Relaxed point defects in GeSi8C9 (P63cm)

Each is one defect in a periodic cell, named by the atoms that it adds and removes. Nearby atoms may have rearranged, and its site needn't be the most stable one. Unless it was free, the lattice is the bulk crystal's, which may come from another functional.

One interstitial H atom (C54Ge6HSi48, charge +1), loosely relaxed in r2SCAN+rVV10:
109
Lattice="8.0327 4.6377 0 0 9.2753 0 0 0 15.1717" pbc="T T T"
Ge 2.675 4.629 0
C 5.347 6.163 1.904
C 2.679 7.693 1.888
C 8.023 7.711 1.901
C 2.665 10.793 1.901
C 8.026 10.804 1.9
C 5.345 12.346 1.904
C 2.671 4.615 1.977
C 5.351 9.255 1.974
C 8.01 13.893 1.963
Si 1.763 9.22 2.421
Si 1.767 3.08 2.534
Si 4.461 4.62 2.543
Si 1.775 6.166 2.532
Si 7.129 6.18 2.536
Si 4.463 7.711 2.536
Si 7.141 9.263 2.539
Si 4.464 10.805 2.535
Si 7.127 12.345 2.532
H 2.303 10.197 3.952
C 1.778 3.091 4.436
C 4.456 4.627 4.432
C 1.793 6.196 4.423
C 7.126 6.18 4.43
C 4.472 7.716 4.431
C 1.809 9.316 4.418
C 7.14 9.276 4.429
C 4.467 10.809 4.436
C 7.152 12.381 4.425
Si 0.827 1.616 5.11
Si 3.577 3.085 5.066
Si 6.23 4.64 5.06
Si 0.881 4.651 5.058
Si 3.581 6.184 5.061
Si 0.886 7.701 5.055
Si 6.257 7.729 5.06
Si 3.647 9.246 5.107
Si 6.264 10.834 5.058
C 3.611 3.039 6.936
C 0.83 4.656 6.932
C 6.18 4.651 6.933
C 3.604 6.243 6.933
C 0.945 7.697 6.917
C 6.291 7.68 6.935
C 6.285 10.888 6.932
C 0.92 1.611 6.953
C 3.513 9.285 6.95
Si 2.684 1.561 7.596
Si 0.002 3.115 7.602
Si 5.36 3.105 7.592
Ge 2.681 4.643 7.601
Ge 8.027 4.645 7.605
Si 0.008 6.202 7.584
Si 5.359 6.196 7.592
Si 2.69 7.736 7.595
Ge 5.372 9.285 7.61
C 2.681 1.559 9.491
C 0.005 3.109 9.495
C 5.36 3.105 9.491
C 0.008 6.203 9.486
C 5.36 6.199 9.492
C 2.683 7.742 9.491
C 0.004 0.013 9.567
C 2.683 4.65 9.566
C 5.362 9.29 9.57
Si 0.898 1.559 10.133
Si 3.577 3.096 10.133
Si 6.245 4.648 10.133
Si 0.892 4.65 10.133
Si 3.576 6.195 10.133
Si 0.9 7.735 10.134
Si 6.255 7.734 10.135
Si 3.569 9.285 10.133
Si 6.255 10.837 10.132
C 0.891 1.546 12.019
C 3.57 3.095 12.018
C 0.895 4.64 12.017
C 6.249 4.64 12.018
C 3.57 6.182 12.018
C 0.892 7.733 12.018
C 6.247 7.733 12.018
C 3.573 9.276 12.018
C 6.248 10.821 12.018
Si 1.78 3.082 12.635
Si 4.471 4.635 12.637
Si 1.779 6.188 12.633
Si 7.132 6.191 12.633
Si 4.459 7.718 12.634
Si 1.794 9.272 12.632
Si 7.149 9.273 12.635
Si 4.457 10.828 12.634
Si 7.134 12.356 12.634
C 1.751 3.03 14.517
C 4.528 4.622 14.519
C 1.742 6.23 14.514
C 7.096 6.236 14.515
C 4.432 7.666 14.515
C 1.849 9.259 14.517
C 7.205 9.261 14.516
C 4.422 10.87 14.517
C 7.105 12.302 14.515
Si 2.678 7.707 15.146
Ge 8.02 4.63 15.152
Si 5.348 6.169 15.164
Si 8.027 7.717 15.162
Ge 5.354 9.267 15.17
Si 2.673 10.811 15.152
Si 8.027 10.807 15.162
Si 5.349 12.352 15.164
